Crystal record: Rb2PdBr3I (Amm2)

Rb2PdBr3I was built from Rb2PdCl3I (Amm2; itself a constructed crystal) by replacing Cl by Br.

The geometry is from HSE06 (VASP, 450 eV cutoff) under symmetry constraints. Values from r2SCAN (VASP) and the machine-learned potential PET-MAD-S 1.6+D3(BJ) follow a separate relaxation.

Computing times, on virtual CPUs of a shared Intel Xeon server
Method | k-points | One run
HSE06 (VASP) | 3×2×2 | not given
r2SCAN (VASP) | 6×4×4 | not given
rMGGAC (VASP) | 6×4×4 | not given
LAK (VASP) | 6×4×4 | not given
DD-RSH-CAM (VASP) | 3×2×2 | not given
PET-MAD-S 1.6+D3(BJ) | n/a | under 1 s on 1 CPU
PBEsol+DMFT (w2dynamics) | 8×4×4 | 8 min on 8 CPUs
One run is the wall time to compute the 7-atom cell from scratch, at fixed geometry with those k-points, plus any analysis of its bands, orbitals and charges, which differs between methods. One run of DD-RSH-CAM (VASP) leaves out the run for its permittivity. Semilocal runs correct the energies, forces and stresses of HSE06 (VASP) for a coarse k-mesh, and a single run's time leaves them out. DMFT's k-points and times are for primitive cells, which can have fewer atoms, and one run covers its bands and all the iterations of its loop.

Spin-orbit coupling is left out of the properties listed below, though the crystal holds I. The formation energy's elemental references include the Br2 molecule and the I2 molecule. The HSE06 k-mesh is coarse, which can put its gap about 0.1 eV off.

Property | HSE06 | r2SCAN | PET-MAD-S 1.6+D3(BJ)
Band gap (eV) | 2.37 | 1.28 | n/a
Formation energy (eV/atom) | −1.359 | −1.416 | −1.463
Volume per atom (Å³) | 40.82 | 39.47 | 37.53
Bulk modulus (GPa) | 9 | 11 | 12
Harmonic-mean electron mass (m_e) | n/a | 0.825 | n/a
Shear modulus (GPa) | 5 | 6 | 8

In HSE06 the gap is direct; the valence edge is mainly I p and Pd d; the conduction edge is mainly Pd d and Br p. The hybrid DD-RSH-CAM in the program VASP disagrees on the band gap, giving 4.04 eV. Dynamical mean-field theory (PBEsol+DMFT in w2dynamics; U = 5.2 eV and J = 0.7 eV on Pd d; a static U of 3 eV on Br p and 3 eV on I p) describes the paramagnet at 600 K. Such results depend on U and J, and a gap is typically 0.6 eV off. The paramagnet is an insulator, whose states are 46% Pd d just below the gap and 37% just above. It has a gap of about 1.3 eV and no large unscreened d moment.

At 0 K, PBEsol in the program GPAW finds no imaginary vibration at the zone centre.

data_Rb2PdBr3I
_symmetry_space_group_name_H-M 'Amm2'
_symmetry_Int_Tables_number 38
_cell_length_a 4.689
_cell_length_b 11.405
_cell_length_c 10.688
_cell_angle_alpha 90
_cell_angle_beta 90
_cell_angle_gamma 90
loop_
_atom_site_label
_atom_site_fract_x
_atom_site_fract_y
_atom_site_fract_z
Br1 0.5 0 0.022
Br2 0.5 0.2151 0.2543
Rb1 0 0.2356 0.0031
Pd1 0.5 0 0.2546
I1 0.5 0 0.4976

Rb has 6 Br at 3.57 to 3.59 and 2 I at 3.82 Å; Pd has 3 Br at 2.45 to 2.49 and 1 I at 2.60 Å.